Relaxed structures from a DFT study of an O vacancy holding one H in amorphous In-Ga oxide (In:Ga = 1:5)

They can include metastable forms and reference structures, such as a clean host or a free molecule. Learned potentials proposed many of the starting structures, and made any amorphous part.

A periodic cell (Ga60HIn12O107, charge +1), relaxed in r2SCAN:
180
Lattice="13.1346 0 0 0 13.1346 0 0 0 13.1346" pbc="T T T"
O 9.217 1.802 0.134
O 6.795 9.691 0.182
O 1.049 12.754 0.412
Ga 0.545 6.763 0.53
Ga 2.287 9.529 0.585
Ga 10.478 7.527 0.704
O 9.439 9.074 0.712
O 11.892 10.85 0.733
O 11.909 2.305 0.92
Ga 3.178 2.109 0.994
O 7.759 4.544 0.961
O 8.872 11.605 0.96
O 4.609 7.298 1.133
Ga 0.132 3.453 1.35
O 1.829 7.888 1.312
O 6.9 0.756 1.359
In 6.392 2.977 1.531
Ga 10.277 2.118 1.635
O 0.074 5.342 1.567
O 3.548 0.399 1.713
In 5.419 9.18 1.69
Ga 5.243 12.827 1.805
O 1.575 2.295 1.853
O 4.331 3.244 1.86
Ga 1.998 12.557 1.939
O 9.983 6.357 2.051
O 2.135 10.678 2.055
Ga 8.325 12.908 2.112
O 11.734 8.19 2.179
Ga 8.619 10.145 2.179
Ga 8.814 5.009 2.383
Ga 11.811 10.023 2.403
O 5.314 11.096 2.446
Ga 3.26 7.184 2.493
O 7.375 8.845 2.729
O 9.683 0.765 2.841
O 9.892 3.573 2.779
O 2.639 5.486 2.829
O 10.205 10.453 3.216
O 0.001 3.443 3.439
Ga 3.791 4.142 3.434
O 4.278 8.511 3.39
O 7.854 11.612 3.392
O 1.321 0.08 3.506
Ga 10.879 7.211 3.493
O 6.76 3.103 3.571
In 0.707 5.55 3.616
Ga 1.762 9.75 3.585
O 5.557 0.196 3.65
Ga 1.263 2.017 3.694
O 7.821 5.816 3.723
O 13.048 10.129 3.769
O 1.785 7.925 3.927
Ga 7.868 7.668 4.067
Ga 6.133 11.589 4.075
O 4.924 5.242 4.282
O 11.883 5.925 4.27
O 2.808 2.863 4.378
In 11.205 3.862 4.397
O 9.612 8.124 4.438
Ga 6.59 4.688 4.569
Ga 9.816 0.639 4.735
In 6.284 1.54 5.04
O 11.254 1.725 5.044
Ga 9.879 10.275 5.04
Ga 4.978 8.647 5.098
O 2.059 10.715 5.114
Ga 1.614 12.568 5.24
O 5.17 10.512 5.303
O 8.364 1.609 5.416
O 6.621 7.827 5.423
O 1.062 1.415 5.605
O 9.743 12.153 5.581
O 1.32 5.884 5.657
Ga 2.047 7.569 5.74
Ga 0.083 10.104 5.685
O 9.742 4.51 5.846
O 3.267 0.033 5.975
Ga 3.086 2.009 6.048
O 11.406 9.601 5.977
O 6.378 12.657 6.044
O 12.396 3.836 6.15
O 4.857 2.454 6.245
O 3.808 7.734 6.173
O 8.458 9.938 6.215
O 0.043 11.943 6.158
Ga 12.587 2.012 6.28
O 7.063 4.155 6.301
Ga 8.654 3.14 6.446
Ga 4.649 11.986 6.394
O 0.97 8.732 6.715
Ga 13.096 5.42 6.768
In 8.11 11.87 6.957
O 11.788 6.66 7.132
O 9.329 7.217 7.079
Ga 10.855 8.284 7.109
Ga 10.206 5.583 7.267
In 7.545 8.328 7.325
O 3.719 5.133 7.408
O 2.383 2.676 7.683
In 5.487 3.972 7.734
H 12.378 1.656 7.844
O 9.415 2.512 7.943
Ga 4.296 6.982 7.873
O 5.55 8.573 8.031
Ga 0.044 11.964 7.972
O 4.557 11.48 8.147
O 6.564 1.973 8.287
O 0.519 4.636 8.306
Ga 2.358 4.459 8.393
O 1.534 12.79 8.517
O 2.637 7.361 8.648
Ga 1.398 8.908 8.62
O 13.095 10.22 8.588
O 5.732 5.997 8.668
O 10.372 9.29 8.674
O 7.422 10.542 8.747
O 8.53 12.902 8.715
O 10.623 4.721 8.847
O 11.593 12.312 8.817
Ga 8.253 1.592 8.937
Ga 1.987 1.425 8.958
Ga 5.601 10.142 8.952
In 12.245 3.223 9.183
Ga 3.062 11.916 9.249
O 3.624 0.697 9.256
O 8.014 7.467 9.32
O 2.65 10.048 9.426
Ga 5.215 1.582 9.46
Ga 11.488 10.519 9.517
O 4.842 3.364 9.783
O 0.612 7.877 10.034
Ga 9.463 8.304 9.981
Ga 8.298 11.603 10.045
O 0.794 2.106 10.133
Ga 6.671 6.525 10.129
O 2.332 4.949 10.181
Ga 11.289 0.063 10.417
O 11.097 1.865 10.526
Ga 2.187 6.848 10.47
O 10.866 7.205 10.475
Ga 10.856 5.384 10.56
O 5.203 10.241 10.728
O 8.308 1.811 10.762
O 10.056 11.84 10.797
O 5.593 0.571 10.894
O 12.416 4.504 10.854
O 7.094 4.927 11.029
O 3.051 11.893 11.121
Ga 12.393 8.144 11.197
O 8.789 9.473 11.228
Ga 3.348 9.88 11.231
O 11.726 9.869 11.23
O 3.423 7.927 11.337
Ga 5.441 3.988 11.431
Ga 1.032 4.512 11.44
O 12.704 12.764 11.508
O 7.502 11.972 11.627
Ga 9.764 2.515 11.655
O 9.794 4.375 11.744
O 6.322 7.493 11.699
Ga 4.068 0.093 11.843
O 1.308 6.217 12.11
In 0.806 1.277 12.183
O 4.407 5.236 12.168
Ga 6.048 10.959 12.215
In 7.16 0.876 12.283
O 1.227 9.951 12.299
O 3.015 1.513 12.373
Ga 8.251 5.182 12.434
Ga 4.622 6.991 12.449
Ga 7.839 8.417 12.488
O 6.037 2.692 12.641
O 8.933 6.888 12.645
In 10.092 10.71 12.611
Ga 0.116 11.378 12.675
O 0.972 3.28 12.755
O 12.093 7.414 12.865
O 3.96 9.848 13.098
O 5.227 12.394 13.068

A periodic cell (Ga60HIn12O107, charge +1), relaxed in HSE06:
180
Lattice="13.1346 0 0 0 13.1346 0 0 0 13.1346" pbc="T T T"
O 9.223 1.811 0.122
O 6.778 9.676 0.167
O 1.036 12.778 0.435
Ga 0.546 6.76 0.537
Ga 2.254 9.534 0.572
Ga 10.473 7.533 0.706
O 9.438 9.077 0.715
O 11.84 10.885 0.754
O 11.898 2.309 0.947
Ga 3.176 2.098 1.003
O 7.767 4.537 0.953
O 8.853 11.592 0.963
O 4.597 7.312 1.123
O 6.893 0.752 1.348
Ga 0.131 3.44 1.345
O 1.822 7.889 1.314
In 6.384 2.988 1.527
Ga 10.263 2.118 1.637
O 0.098 5.326 1.563
O 3.551 0.392 1.716
In 5.421 9.173 1.685
Ga 5.243 12.814 1.798
O 1.585 2.313 1.863
O 4.327 3.24 1.858
Ga 1.998 12.562 1.948
O 9.986 6.352 2.045
O 2.13 10.686 2.051
Ga 8.311 12.899 2.108
O 11.713 8.205 2.184
Ga 8.615 10.14 2.184
Ga 8.814 5.01 2.373
Ga 11.781 10.032 2.412
O 5.311 11.084 2.436
Ga 3.255 7.199 2.496
O 7.377 8.838 2.719
O 9.661 0.765 2.838
O 9.885 3.574 2.78
O 2.636 5.504 2.849
O 10.182 10.443 3.24
O -0.001 3.436 3.445
Ga 3.78 4.144 3.425
O 4.328 8.478 3.389
O 7.837 11.607 3.385
O 1.328 0.092 3.513
Ga 10.875 7.206 3.487
O 5.559 0.181 3.645
O 6.75 3.093 3.558
In 0.705 5.516 3.615
Ga 1.735 9.778 3.579
Ga 1.264 2.02 3.699
O 7.806 5.809 3.703
O 13.027 10.136 3.771
O 1.82 7.968 3.924
Ga 7.866 7.657 4.051
Ga 6.121 11.575 4.064
O 11.886 5.914 4.237
O 4.922 5.224 4.273
O 2.806 2.865 4.383
In 11.2 3.865 4.387
O 9.606 8.098 4.441
Ga 6.583 4.677 4.554
Ga 9.802 0.648 4.733
In 6.284 1.526 5.019
O 11.235 1.735 5.046
Ga 4.987 8.643 5.1
Ga 9.878 10.287 5.064
O 2.032 10.737 5.106
Ga 1.602 12.584 5.25
O 5.158 10.515 5.295
O 8.351 1.621 5.407
O 6.636 7.838 5.417
O 1.051 1.417 5.61
O 1.31 5.912 5.639
O 9.721 12.164 5.582
Ga 2.055 7.588 5.728
Ga 0.082 10.112 5.689
O 9.746 4.508 5.836
O 3.267 0.036 5.974
Ga 3.108 2.008 6.043
O 11.406 9.594 5.981
O 6.376 12.651 6.047
O 12.397 3.847 6.126
O 4.877 2.452 6.221
O 3.815 7.737 6.181
O 8.472 9.939 6.248
O 0.039 11.945 6.175
Ga 12.577 2.026 6.267
O 7.054 4.17 6.29
Ga 8.637 3.155 6.426
Ga 4.65 11.988 6.393
O 0.988 8.747 6.713
Ga 13.112 5.414 6.762
In 8.101 11.875 6.963
O 11.799 6.65 7.113
O 9.343 7.198 7.091
Ga 10.861 8.269 7.106
Ga 10.227 5.566 7.257
In 7.562 8.301 7.308
O 3.73 5.124 7.427
O 2.424 2.656 7.69
In 5.493 3.968 7.727
H 12.361 1.673 7.84
O 9.367 2.566 7.942
Ga 4.301 6.978 7.873
O 5.586 8.58 8.025
Ga 0.054 11.957 7.985
O 4.555 11.465 8.14
O 6.537 1.985 8.307
O 0.54 4.597 8.278
Ga 2.375 4.439 8.405
O 1.554 12.768 8.513
Ga 1.413 8.901 8.626
O 13.115 10.213 8.591
O 5.742 6.002 8.658
O 2.646 7.359 8.655
O 10.394 9.268 8.673
O 8.543 12.941 8.691
O 10.667 4.716 8.834
O 7.433 10.603 8.76
Ga 1.999 1.401 8.945
Ga 8.235 1.62 8.93
Ga 5.634 10.15 8.94
O 11.613 12.289 8.85
In 12.271 3.215 9.195
O 3.628 0.683 9.282
O 8.023 7.484 9.318
Ga 3.074 11.897 9.257
O 2.665 10.033 9.44
Ga 5.199 1.596 9.486
Ga 11.509 10.494 9.508
O 4.843 3.379 9.788
O 0.617 7.883 10.047
Ga 9.477 8.306 9.989
Ga 8.304 11.674 10.038
O 0.799 2.069 10.117
Ga 6.685 6.53 10.116
O 2.314 4.949 10.183
Ga 11.293 0.057 10.435
O 11.095 1.86 10.516
Ga 10.87 5.379 10.546
Ga 2.184 6.846 10.472
O 10.87 7.197 10.491
O 5.241 10.238 10.72
O 8.309 1.816 10.757
O 12.429 4.501 10.846
O 10.039 11.868 10.823
O 5.586 0.599 10.926
O 7.097 4.938 11.028
O 3.075 11.867 11.123
Ga 12.397 8.153 11.215
O 8.789 9.457 11.24
Ga 3.414 9.854 11.215
O 11.682 9.854 11.22
O 3.437 7.909 11.326
Ga 5.45 3.999 11.432
Ga 1.033 4.516 11.458
O 12.699 12.776 11.535
Ga 9.768 2.517 11.643
O 7.501 12.008 11.622
O 9.793 4.376 11.72
O 6.322 7.481 11.689
Ga 4.068 0.075 11.852
O 1.307 6.218 12.116
In 0.827 1.266 12.166
O 4.413 5.229 12.181
Ga 6.077 10.97 12.207
In 7.167 0.905 12.284
O 3.014 1.49 12.388
Ga 8.259 5.181 12.429
Ga 4.627 6.982 12.449
O 1.125 9.95 12.355
Ga 7.83 8.406 12.48
O 6.056 2.713 12.645
In 10.066 10.707 12.609
O 0.955 3.258 12.743
O 8.924 6.885 12.66
Ga 0.082 11.408 12.729
O 12.094 7.412 12.878
O 3.922 9.832 13.081
O 5.217 12.368 13.07

A periodic cell (Ga60In12O108), relaxed in r2SCAN:
180
Lattice="13.1346 0 0 0 13.1346 0 0 0 13.1346" pbc="T T T"
O 6.728 9.609 0.191
O 9.34 1.835 0.251
Ga 0.596 6.548 0.393
O 1.107 12.678 0.436
Ga 10.497 7.542 0.704
O 9.428 9.074 0.698
Ga 2.305 9.464 0.677
O 11.879 10.791 0.651
O 7.76 4.57 0.978
O 8.83 11.579 1.039
Ga 0.108 3.35 1.097
Ga 3.226 2.15 1.157
O 4.598 7.292 1.155
O 1.835 7.736 1.212
O 6.896 0.688 1.367
O 0.124 5.176 1.543
In 6.479 2.924 1.554
O 3.521 0.413 1.841
Ga 10.229 2.15 1.817
O 11.99 2.287 1.793
In 5.567 9.047 1.835
Ga 5.217 12.809 1.844
O 1.613 2.574 1.926
O 4.445 3.264 1.931
O 9.976 6.37 2.045
Ga 2.014 12.463 1.98
O 11.714 8.201 2.188
Ga 8.646 10.125 2.245
O 2.283 10.597 2.17
Ga 8.285 12.866 2.21
Ga 8.766 5.075 2.424
Ga 11.818 10.039 2.365
O 5.402 11.052 2.424
Ga 3.223 7.201 2.532
O 7.504 8.775 2.831
O 9.737 3.607 2.906
O 2.704 5.475 2.9
O 9.588 0.775 2.961
O 10.215 10.423 3.249
O 4.42 8.369 3.443
O 1.316 0.071 3.496
Ga 3.88 4.147 3.5
Ga 10.941 7.163 3.481
O 7.874 11.569 3.519
O 6.782 3.057 3.634
In 0.742 5.313 3.592
O 13.005 10.432 3.616
O 5.601 0.163 3.683
Ga 1.327 1.992 3.697
Ga 1.558 9.823 3.717
O 7.827 5.849 3.817
O 1.851 8.007 3.887
Ga 6.122 11.551 4.12
O 0.117 3.362 4.195
O 11.899 5.804 4.183
O 2.944 2.776 4.342
Ga 7.975 7.681 4.274
O 4.984 5.198 4.433
In 11.132 3.864 4.456
Ga 6.659 4.641 4.64
O 9.772 7.987 4.61
Ga 9.824 0.745 4.824
In 6.259 1.499 5.123
O 11.226 1.854 5.138
Ga 10.072 10.548 5.082
Ga 4.98 8.627 5.166
O 5.091 10.507 5.309
O 1.875 10.685 5.331
Ga 1.517 12.572 5.28
O 1.227 5.856 5.547
O 6.667 7.959 5.532
O 1.181 1.366 5.61
O 8.323 1.573 5.555
Ga 2.07 7.477 5.67
O 9.803 12.286 5.705
O 9.671 4.423 5.894
O 11.503 9.667 5.949
O 3.275 13.129 5.887
Ga 3.104 1.978 6.047
Ga 12.795 2.254 6.12
O 6.356 12.591 6.123
O 3.802 7.701 6.198
O 13.044 12.069 6.192
O 8.688 9.95 6.267
Ga 0.176 10.167 6.333
O 4.866 2.414 6.367
O 7.086 4.129 6.4
Ga 4.587 11.966 6.443
Ga 8.621 3.071 6.589
Ga 10.523 8.313 6.731
O 12.224 3.913 6.761
Ga 13.006 5.639 6.8
O 1.064 8.511 6.799
O 11.518 6.714 6.931
O 9.034 7.205 6.99
In 8.115 11.842 7.022
Ga 9.99 5.658 7.222
O 3.787 5.205 7.38
O 2.22 2.853 7.523
In 7.475 8.459 7.489
O 12.515 1.461 7.798
In 5.483 4.032 7.764
Ga 4.328 6.995 7.919
Ga 12.828 12.776 7.854
O 9.486 2.319 8.029
O 5.466 8.593 8.068
O 6.713 1.825 8.242
Ga 2.302 4.611 8.245
O 4.344 11.4 8.163
O 0.821 5.624 8.285
O 0.119 10.193 8.284
O 10.387 9.185 8.54
O 1.397 12.882 8.517
In 11.422 3.001 8.725
O 5.801 6.013 8.686
Ga 1.478 8.81 8.672
O 7.296 10.461 8.744
O 3.655 0.757 8.798
Ga 1.973 1.527 8.782
O 10.081 4.817 8.835
O 2.849 7.468 8.907
O 11.475 12.133 8.923
O 8.544 12.719 8.851
Ga 5.444 10.158 8.99
Ga 8.283 1.401 9.07
Ga 11.713 10.306 9.228
Ga 5.228 1.518 9.281
Ga 2.867 11.999 9.285
O 8.044 7.511 9.413
O 2.476 10.142 9.641
O 5.019 3.309 9.744
Ga 9.576 8.292 9.957
O 2.379 4.732 10.113
O 0.675 7.89 10.13
O 1.123 2.2 10.203
O 12.308 4.246 10.214
Ga 6.739 6.474 10.16
Ga 8.248 11.385 10.193
Ga 10.847 5.299 10.444
O 10.988 1.721 10.513
Ga 2.079 6.584 10.483
O 10.905 7.126 10.504
Ga 11.214 13.044 10.528
O 4.949 10.232 10.735
O 5.502 0.581 10.804
O 8.264 1.758 10.87
Ga 0.864 4.01 11.012
O 11.681 9.816 11.023
O 7.171 4.887 11.064
O 9.811 12.052 11.137
O 2.659 12.551 11.066
Ga 12.393 8.109 11.209
Ga 3.204 9.536 11.244
O 8.796 9.511 11.164
Ga 5.539 3.881 11.437
O 3.243 7.676 11.544
O 12.727 12.659 11.49
O 7.202 11.801 11.621
Ga 9.771 2.438 11.719
O 6.283 7.47 11.686
O 9.896 4.323 11.787
Ga 4.05 0.261 11.867
In 1.128 0.987 11.924
O 1.017 5.799 11.925
O 4.506 5.1 12.229
In 7.064 0.702 12.26
Ga 5.722 10.822 12.327
Ga 7.817 8.418 12.431
O 1.26 9.894 12.365
O 3.123 1.715 12.528
O 0.468 2.956 12.514
Ga 8.344 5.158 12.451
Ga 4.639 6.857 12.502
O 8.941 6.904 12.621
O 6.112 2.593 12.668
In 10.085 10.712 12.655
Ga 0.151 11.337 12.677
O 12.135 7.406 12.897
O 3.921 9.865 13.02
O 5.097 12.434 13.084

A periodic cell (Ga60HIn12O107, charge -1), relaxed in r2SCAN:
180
Lattice="13.1346 0 0 0 13.1346 0 0 0 13.1346" pbc="T T T"
O 6.664 9.578 0.148
O 9.061 1.819 0.28
Ga 0.588 6.515 0.385
O 1.12 12.575 0.404
Ga 2.149 9.434 0.559
Ga 10.495 7.541 0.687
O 9.381 9.063 0.681
O 11.705 10.931 0.706
O 11.737 2.223 1.018
O 7.736 4.576 1.012
O 8.709 11.552 1.044
Ga 3.226 2.074 1.137
O 4.585 7.32 1.115
Ga 0.061 3.278 1.234
O 1.826 7.709 1.182
O 6.82 0.658 1.391
O 0.07 5.173 1.494
In 6.459 2.913 1.558
O 3.518 0.33 1.823
Ga 10.148 2.105 1.775
In 5.538 9.044 1.829
Ga 5.2 12.762 1.836
O 1.577 2.284 1.857
O 4.42 3.187 1.96
O 9.98 6.358 2.027
Ga 2.004 12.402 1.966
O 2.244 10.526 2.098
O 11.667 8.239 2.161
Ga 8.209 12.842 2.23
Ga 8.624 10.099 2.261
Ga 8.82 5.028 2.422
Ga 11.766 10.074 2.364
O 5.358 11.017 2.438
Ga 3.205 7.199 2.489
O 2.699 5.461 2.823
O 7.457 8.752 2.797
O 9.542 0.738 2.941
O 9.814 3.57 2.902
O 10.174 10.452 3.259
O 13.081 3.334 3.425
O 4.423 8.323 3.442
Ga 3.837 4.137 3.482
In 0.711 5.344 3.503
Ga 10.924 7.183 3.469
O 7.827 11.546 3.538
O 1.29 13.131 3.474
O 6.826 3.001 3.628
O 12.987 10.388 3.604
O 5.565 0.128 3.702
Ga 1.247 1.962 3.68
Ga 1.546 9.786 3.667
O 7.862 5.789 3.817
O 1.842 7.966 3.849
Ga 6.081 11.52 4.13
O 11.899 5.85 4.19
Ga 7.95 7.635 4.216
O 2.82 2.849 4.345
O 4.997 5.162 4.378
In 11.227 3.818 4.474
O 9.71 8.055 4.509
Ga 6.662 4.592 4.614
Ga 9.811 0.653 4.804
In 6.253 1.472 5.132
O 11.216 1.754 5.058
Ga 10.018 10.379 5.103
Ga 4.995 8.589 5.16
Ga 1.5 12.526 5.235
O 5.096 10.471 5.332
O 1.931 10.631 5.268
O 1.086 1.402 5.521
O 1.303 5.793 5.463
O 6.675 7.883 5.514
O 8.334 1.496 5.614
Ga 2.092 7.437 5.627
O 9.806 12.189 5.678
O 3.215 13.124 5.887
Ga 3.025 1.978 6.018
O 9.754 4.397 5.979
O 11.518 9.576 5.957
O 12.46 3.77 6.208
O 3.821 7.651 6.185
O 13.101 11.952 6.175
O 6.299 12.601 6.157
O 4.817 2.398 6.308
O 8.573 9.96 6.257
Ga 0.219 10.11 6.332
Ga 12.583 1.889 6.398
O 7.099 4.07 6.366
Ga 4.533 11.958 6.43
Ga 8.665 3.045 6.577
Ga 13.073 5.457 6.677
O 1.084 8.454 6.769
Ga 10.748 8.248 6.941
O 11.634 6.604 6.981
O 9.184 7.231 7.009
In 8.102 11.878 6.981
Ga 10.053 5.636 7.302
O 3.795 5.145 7.393
In 7.545 8.436 7.438
O 2.253 2.767 7.571
In 5.492 3.961 7.748
Ga 12.749 13.003 7.661
Ga 4.351 6.943 7.897
O 5.523 8.56 8.048
O 9.511 2.422 8.098
O 4.286 11.338 8.132
O 6.691 1.876 8.25
O 0.745 5.408 8.243
H 12.836 2.706 8.345
Ga 2.307 4.536 8.259
O 0.131 10.086 8.288
O 1.321 12.915 8.511
O 10.433 9.248 8.577
O 5.84 5.975 8.656
Ga 1.467 8.742 8.669
O 7.328 10.522 8.722
O 3.685 0.686 8.818
O 2.827 7.398 8.842
O 8.539 12.799 8.798
Ga 2.029 1.492 8.884
Ga 5.495 10.166 8.902
O 11.549 12.223 8.889
O 10.177 4.945 8.997
Ga 8.283 1.474 9.074
In 11.386 3.164 9.059
Ga 11.766 10.406 9.239
Ga 5.233 1.486 9.317
Ga 2.788 11.956 9.26
O 8.093 7.53 9.394
O 2.496 10.076 9.649
O 4.984 3.276 9.758
Ga 9.612 8.34 9.995
O 2.404 4.724 10.11
Ga 6.788 6.466 10.12
Ga 8.264 11.471 10.13
O 0.699 7.869 10.165
O 1.161 2.195 10.281
Ga 2.113 6.566 10.478
Ga 11.245 13.082 10.516
O 10.979 1.751 10.642
O 12.311 4.37 10.6
O 10.98 7.299 10.596
Ga 10.91 5.488 10.665
O 5.104 10.194 10.685
O 5.552 0.534 10.82
O 8.273 1.819 10.864
O 7.157 4.873 11.049
O 11.678 9.969 11.042
O 2.652 12.5 11.036
Ga 0.944 4.039 11.138
Ga 3.423 9.435 11.109
O 9.827 12.079 11.075
O 8.768 9.535 11.173
Ga 5.531 3.857 11.432
O 3.398 7.608 11.421
Ga 12.59 8.386 11.393
O 12.715 12.722 11.523
O 7.307 11.855 11.634
O 6.322 7.426 11.671
Ga 4.064 0.165 11.837
Ga 9.75 2.466 11.834
O 9.862 4.349 11.863
In 1.129 1.02 12.026
O 1.197 5.824 11.978
In 7.121 0.76 12.291
O 4.539 5.036 12.325
Ga 5.847 10.867 12.255
Ga 7.824 8.405 12.434
O 3.199 1.634 12.51
Ga 8.293 5.154 12.472
Ga 4.692 6.797 12.495
O 0.791 9.701 12.474
O 8.937 6.888 12.608
In 9.966 10.762 12.646
O 6.111 2.594 12.673
O 0.747 3.018 12.659
Ga 13.121 11.355 12.699
O 12.137 7.37 12.893
O 3.701 9.905 12.874
O 5.099 12.349 13.07

A periodic cell (Ga60HIn12O107, charge -1), relaxed in HSE06:
180
Lattice="13.1346 0 0 0 13.1346 0 0 0 13.1346" pbc="T T T"
O 6.654 9.571 0.141
O 9.077 1.82 0.276
Ga 0.588 6.506 0.384
O 1.112 12.59 0.41
Ga 2.133 9.433 0.555
Ga 10.492 7.541 0.691
O 9.386 9.064 0.685
O 11.684 10.938 0.713
O 7.745 4.563 1.012
O 8.716 11.543 1.046
Ga 3.225 2.067 1.144
O 11.752 2.209 1.059
O 4.576 7.344 1.106
Ga 0.069 3.269 1.227
O 1.82 7.708 1.179
O 6.815 0.65 1.377
O 0.092 5.158 1.493
In 6.449 2.92 1.557
O 3.523 0.324 1.822
Ga 10.15 2.101 1.777
In 5.554 9.036 1.835
Ga 5.2 12.749 1.829
O 1.585 2.3 1.866
O 4.416 3.187 1.957
O 9.983 6.346 2.021
Ga 2.002 12.408 1.965
O 2.23 10.533 2.089
O 11.648 8.24 2.167
Ga 8.206 12.837 2.218
Ga 8.628 10.096 2.264
Ga 8.824 5.019 2.421
Ga 11.746 10.072 2.367
O 5.352 11.006 2.434
Ga 3.205 7.209 2.49
O 2.698 5.475 2.84
O 7.465 8.744 2.789
O 9.527 0.738 2.938
O 9.821 3.567 2.903
O 10.163 10.437 3.279
O 13.09 3.331 3.445
O 4.457 8.299 3.441
O 1.3 0.003 3.476
Ga 3.83 4.139 3.477
In 0.712 5.323 3.501
Ga 10.92 7.167 3.464
O 7.814 11.539 3.517
O 6.816 2.992 3.618
O 12.978 10.39 3.587
O 5.575 0.118 3.696
Ga 1.254 1.965 3.684
Ga 1.536 9.805 3.661
O 7.851 5.778 3.804
O 1.875 8.001 3.849
Ga 6.076 11.512 4.119
O 11.901 5.833 4.166
Ga 7.95 7.622 4.205
O 2.825 2.848 4.348
O 4.999 5.143 4.375
In 11.231 3.814 4.474
O 9.705 8.022 4.508
Ga 6.659 4.578 4.608
Ga 9.797 0.665 4.8
In 6.252 1.461 5.119
O 11.204 1.758 5.065
Ga 10.021 10.395 5.122
Ga 5.003 8.585 5.162
Ga 1.501 12.535 5.238
O 5.093 10.473 5.325
O 1.915 10.646 5.259
O 1.285 5.827 5.444
O 1.091 1.402 5.52
O 6.691 7.9 5.509
O 8.324 1.516 5.603
Ga 2.097 7.455 5.619
O 9.776 12.201 5.673
O 3.221 13.124 5.89
Ga 3.039 1.977 6.017
O 9.757 4.397 5.978
O 11.517 9.582 5.965
O 12.458 3.769 6.207
O 3.829 7.647 6.184
O 13.108 11.957 6.188
O 6.306 12.593 6.154
O 4.832 2.394 6.295
O 8.588 9.965 6.283
Ga 0.224 10.119 6.342
Ga 12.586 1.89 6.387
O 7.097 4.077 6.365
Ga 4.54 11.958 6.429
Ga 8.66 3.054 6.575
Ga 13.077 5.456 6.665
O 1.107 8.475 6.769
O 11.64 6.606 6.963
O 9.197 7.236 7.026
Ga 10.756 8.25 6.951
In 8.095 11.875 6.988
Ga 10.065 5.638 7.289
O 3.807 5.139 7.408
In 7.554 8.429 7.431
O 2.269 2.76 7.573
In 5.497 3.961 7.745
Ga 12.76 13.005 7.673
Ga 4.353 6.942 7.899
O 5.541 8.568 8.039
O 9.492 2.436 8.101
O 4.299 11.344 8.133
O 0.76 5.407 8.22
O 6.679 1.876 8.265
H 12.821 2.718 8.35
Ga 2.312 4.531 8.259
O 0.129 10.075 8.292
O 1.335 12.914 8.508
O 10.448 9.238 8.587
O 5.842 5.982 8.655
Ga 1.473 8.742 8.674
O 7.328 10.542 8.733
O 3.69 0.691 8.832
O 2.83 7.396 8.844
O 8.541 12.807 8.789
Ga 2.035 1.489 8.884
Ga 5.503 10.167 8.901
O 11.569 12.222 8.905
O 10.196 4.945 8.98
Ga 8.273 1.478 9.071
In 11.37 3.154 9.062
Ga 11.771 10.403 9.245
Ga 5.228 1.497 9.335
Ga 2.796 11.955 9.259
O 8.095 7.543 9.394
O 2.51 10.074 9.64
O 5 3.291 9.758
Ga 9.618 8.342 10.003
O 2.385 4.723 10.107
Ga 6.794 6.474 10.114
Ga 8.261 11.493 10.129
O 0.706 7.878 10.179
O 1.165 2.185 10.279
Ga 2.11 6.563 10.48
Ga 11.242 13.076 10.526
O 10.954 1.743 10.633
O 12.303 4.357 10.595
O 10.969 7.288 10.612
Ga 10.91 5.482 10.652
O 5.11 10.187 10.683
O 5.537 0.555 10.843
O 8.263 1.809 10.862
O 11.668 9.955 11.037
O 2.651 12.502 11.028
Ga 0.933 4.032 11.135
O 7.16 4.888 11.053
Ga 3.43 9.425 11.099
O 9.831 12.058 11.07
O 8.769 9.524 11.185
Ga 5.54 3.871 11.433
O 3.405 7.6 11.409
Ga 12.595 8.393 11.408
O 12.703 12.73 11.543
O 7.301 11.874 11.628
O 6.322 7.425 11.666
Ga 4.053 0.154 11.847
Ga 9.734 2.468 11.824
O 9.849 4.347 11.845
In 1.129 1.017 12.019
O 1.187 5.818 11.974
Ga 5.857 10.867 12.247
In 7.108 0.774 12.288
O 4.553 5.044 12.33
Ga 7.82 8.402 12.431
O 3.188 1.616 12.524
Ga 8.294 5.157 12.475
Ga 4.694 6.804 12.493
O 0.757 9.712 12.496
O 0.737 3.004 12.65
O 8.925 6.889 12.627
In 9.958 10.755 12.647
O 6.124 2.61 12.677
Ga 13.107 11.372 12.725
O 12.139 7.372 12.902
O 3.666 9.903 12.854
O 5.086 12.329 13.068
